Relaxed structures from a DFT study of a free-standing (111) film of 5 cation layers cut from cubic P-43m HfO2; bare

They can include metastable forms, forms that only their symmetry keeps from distorting, and reference structures, such as a clean host or a free molecule. Many lattices were held, and may come from another functional. Learned potentials proposed many of the starting structures, and made any amorphous part.

A film (20 Hf and 40 O atoms), relaxed in r2SCAN+rVV10:
60
Lattice="7.1603 0 0 3.5802 6.201 0 0 0 27.4" pbc="T T F"
O 5.542 1.143 7.011
O 3.757 4.236 7.012
O 1.748 1.011 7.197
O 7.117 4.112 7.196
Hf 7.179 2.08 7.843
Hf 5.39 5.181 7.843
Hf 3.652 2.111 7.921
Hf 9.019 5.21 7.922
O 3.789 0.122 8.525
O 1.997 3.224 8.524
O 5.292 3.058 8.728
O 10.658 6.159 8.724
O 7.329 2.163 9.912
O 5.536 5.269 9.911
O 3.464 2.001 10.132
O 8.835 5.102 10.135
Hf 3.592 0.009 10.747
Hf 1.802 3.109 10.747
Hf 0.026 0.015 10.782
Hf 5.395 3.116 10.783
O 5.534 1.13 11.379
O 3.745 4.229 11.38
O 1.659 0.958 11.623
O 7.027 4.059 11.621
O 3.725 0.08 12.835
O 1.933 3.183 12.834
O 5.198 3 13.099
O 10.567 6.101 13.096
Hf 1.771 1.022 13.701
Hf 5.342 1.017 13.699
Hf 3.551 4.117 13.699
Hf 7.142 4.123 13.701
O 7.286 2.138 14.303
O 5.495 5.24 14.302
O 3.39 1.955 14.564
O 8.762 5.054 14.565
O 5.456 1.078 15.778
O 3.667 4.177 15.778
O 1.579 0.91 16.021
O 6.948 4.011 16.019
Hf 7.087 2.024 16.616
Hf 5.298 5.124 16.616
Hf 3.519 2.032 16.653
Hf 8.889 5.133 16.653
O 3.648 0.039 17.267
O 1.857 3.14 17.265
O 5.159 2.968 17.489
O 10.527 6.07 17.489
O 7.197 2.075 18.674
O 5.405 5.176 18.672
O 3.322 1.919 18.874
O 8.693 5.019 18.876
Hf 8.828 3.037 19.478
Hf 7.036 6.137 19.478
Hf 5.304 3.056 19.556
Hf 10.675 6.157 19.556
O 5.365 1.027 20.201
O 3.575 4.127 20.202
O 1.574 0.887 20.389
O 6.942 3.991 20.388

A film (20 Hf and 40 O atoms), relaxed in r2SCAN+rVV10 with its symmetry held:
60
Lattice="7.1603 0 0 3.5802 6.201 0 0 0 27.3" pbc="T T F"
O 1.669 0.964 6.992
O 5.491 0.964 6.992
O 3.58 4.274 6.992
O 7.16 4.134 7.138
Hf 7.16 2.04 7.792
Hf 3.58 2.067 7.85
Hf 5.347 5.181 7.792
Hf 8.974 5.181 7.792
O 3.58 0.135 8.495
O 1.907 3.033 8.495
O 5.254 3.033 8.495
O 0 0 8.676
O 7.16 2.245 9.885
O 5.525 5.078 9.885
O 8.796 5.078 9.885
O 3.58 2.067 10.103
Hf 0 0 10.702
Hf 5.376 3.104 10.67
Hf 8.945 3.104 10.67
Hf 7.16 6.195 10.67
O 1.667 0.962 11.354
O 5.494 0.962 11.354
O 3.58 4.276 11.354
O 7.16 4.134 11.567
O 3.58 0.207 12.803
O 1.969 2.997 12.803
O 5.191 2.997 12.803
O 0 0 13.078
Hf 1.798 1.038 13.599
Hf 5.362 1.038 13.599
Hf 3.58 4.125 13.599
Hf 7.16 4.134 13.607
O 7.16 2.221 14.268
O 5.503 5.091 14.268
O 8.817 5.091 14.268
O 3.58 2.067 14.514
O 1.622 0.936 15.725
O 5.539 0.936 15.725
O 3.58 4.329 15.725
O 7.16 4.134 15.998
Hf 7.16 2.054 16.514
Hf 5.359 5.174 16.514
Hf 8.962 5.174 16.514
Hf 3.58 2.067 16.562
O 3.58 0.142 17.213
O 1.913 3.03 17.213
O 5.247 3.03 17.213
O 0 0 17.425
O 7.16 2.245 18.601
O 5.524 5.079 18.601
O 8.797 5.079 18.601
O 3.58 2.067 18.853
Hf 5.397 3.116 19.378
Hf 8.924 3.116 19.378
Hf 7.16 6.17 19.378
Hf 0 0 19.469
O 1.695 0.979 20.135
O 5.465 0.979 20.135
O 3.58 4.244 20.135
O 7.16 4.134 20.308
